Relaxed structures: ZrSi2 on AlGaSb2(001)

The contact is strained to fit the semiconductor's face, in one or more orientations, and the learned potential PET-MAD chose the terminations. DFT then relaxed each cell, with the semiconductor's middle held.

A periodic cell with two interfaces (Al16Ga18Sb37Si39Zr27), relaxed in r2SCAN:
137
Lattice="8.7165 0 0 0 8.7165 0 -3.7175 -2.0303 43.0564" pbc="T T T"
Sb 2.179 0 0
Sb 6.537 0 0
Sb 2.179 4.358 0
Sb 6.537 4.358 0
Al 2.179 2.179 1.544
Al 6.537 2.179 1.544
Al 2.179 6.537 1.544
Al 6.537 6.537 1.544
Sb 0 2.179 3.088
Sb 4.358 2.179 3.088
Sb 0 6.537 3.088
Sb 4.358 6.537 3.088
Ga 0 0 4.62
Ga 4.358 0 4.62
Ga 0 4.358 4.62
Ga 4.358 4.358 4.62
Sb 2.179 0 6.152
Sb 6.537 0 6.152
Sb 2.179 4.358 6.152
Sb 6.537 4.358 6.152
Al 2.177 2.179 7.657
Al 6.539 2.179 7.657
Al 6.535 6.536 7.69
Al 2.178 6.537 7.774
Sb 4.324 2.12 9.19
Sb 0.034 2.23 9.197
Sb -0.052 6.492 9.296
Sb 4.406 6.567 9.301
Ga -0.389 -0.063 10.792
Ga 4.743 4.408 10.806
Zr 6.531 2.175 10.943
Ga 5.594 -0.457 11.044
Ga 7.477 4.801 11.044
Sb 1.3 -0.391 12.902
Sb 3.03 4.732 12.899
Sb 6.526 6.527 12.984
Sb 4.779 1.232 13.099
Sb -0.444 3.109 13.107
Zr 7.47 0.419 14.144
Zr 5.578 3.922 14.141
Zr 0.437 5.721 14.126
Zr 3.897 7.336 14.123
Zr 2.167 2.171 14.159
Si 5.675 -0.463 16.184
Si 3.033 0.404 16.189
Si 0.418 1.3 16.196
Si 6.525 2.17 16.184
Si 3.916 3.036 16.196
Si 1.304 3.937 16.191
Si -1.343 4.797 16.184
Si 4.777 5.658 16.211
Si 2.167 6.528 16.188
Si -0.441 7.4 16.211
Zr 1.298 -0.449 18.311
Zr 4.782 1.286 18.294
Zr -0.452 3.049 18.296
Zr 3.039 4.786 18.314
Zr 6.527 6.528 18.314
Si -1.316 0.43 18.997
Si 2.171 2.167 19.001
Si 5.652 3.906 18.999
Si 0.421 5.654 19
Si 3.912 7.399 19.001
Si 5.652 -0.444 20.54
Si 0.424 1.299 20.537
Si 3.913 3.038 20.542
Si -1.32 4.781 20.54
Si 2.167 6.529 20.54
Zr 3.037 0.423 21.263
Zr 6.524 2.162 21.256
Zr 1.3 3.911 21.252
Zr 4.778 5.658 21.26
Zr -0.445 7.401 21.258
Si 4.779 1.295 23.343
Si -0.449 3.04 23.333
Si 3.037 4.775 23.343
Si 6.517 6.521 23.33
Si 1.301 -0.473 23.353
Si -1.313 0.425 23.361
Si 2.173 2.192 23.36
Si 5.651 3.914 23.354
Si 0.452 5.671 23.363
Si 3.931 7.415 23.367
Zr 5.683 -0.443 25.441
Zr 0.43 1.299 25.441
Zr 3.923 3.027 25.424
Zr -1.295 4.795 25.413
Zr 2.173 6.533 25.468
Si 3.046 0.399 26.199
Si -2.193 2.198 26.154
Si 1.317 3.977 26.24
Si 4.788 5.628 26.196
Si -0.407 7.389 26.222
Si -0.412 3.12 27.629
Si -2.154 6.466 27.625
Si 4.789 1.323 27.677
Si 1.337 -0.423 27.794
Ga 3.108 4.796 27.914
Zr 2.145 2.134 28.206
Zr 4.075 -1.243 28.337
Zr -1.299 0.516 28.276
Zr 5.787 3.858 28.303
Zr 0.399 5.732 28.551
Ga 0.443 3.26 30.118
Zr 0.772 0.194 30.477
Sb -1.791 6.981 30.461
Sb 2.569 6.538 30.704
Sb -2.034 2.131 30.766
Sb 3.207 2.277 30.894
Al -1.286 4.576 31.816
Al 2.902 0.03 32.362
Al 2.917 4.489 32.393
Al -1.618 0.079 32.477
Sb 5.226 4.543 33.705
Sb 0.636 4.552 33.762
Sb 0.656 0.208 33.866
Sb 4.968 0.075 33.999
Ga 5.011 2.411 35.337
Ga 0.628 2.415 35.367
Ga 5.013 6.563 35.407
Ga 0.627 6.68 35.356
Sb -1.538 2.328 36.904
Sb 2.82 2.328 36.904
Sb -1.538 6.686 36.904
Sb 2.82 6.686 36.904
Al -1.538 0.149 38.449
Al 2.82 0.149 38.449
Al -1.538 4.507 38.449
Al 2.82 4.507 38.449
Sb 0.641 0.149 39.993
Sb 4.999 0.149 39.993
Sb 0.641 4.507 39.993
Sb 4.999 4.507 39.993
Ga 0.641 2.328 41.525
Ga 4.999 2.328 41.525
Ga 0.641 6.686 41.525
Ga 4.999 6.686 41.525
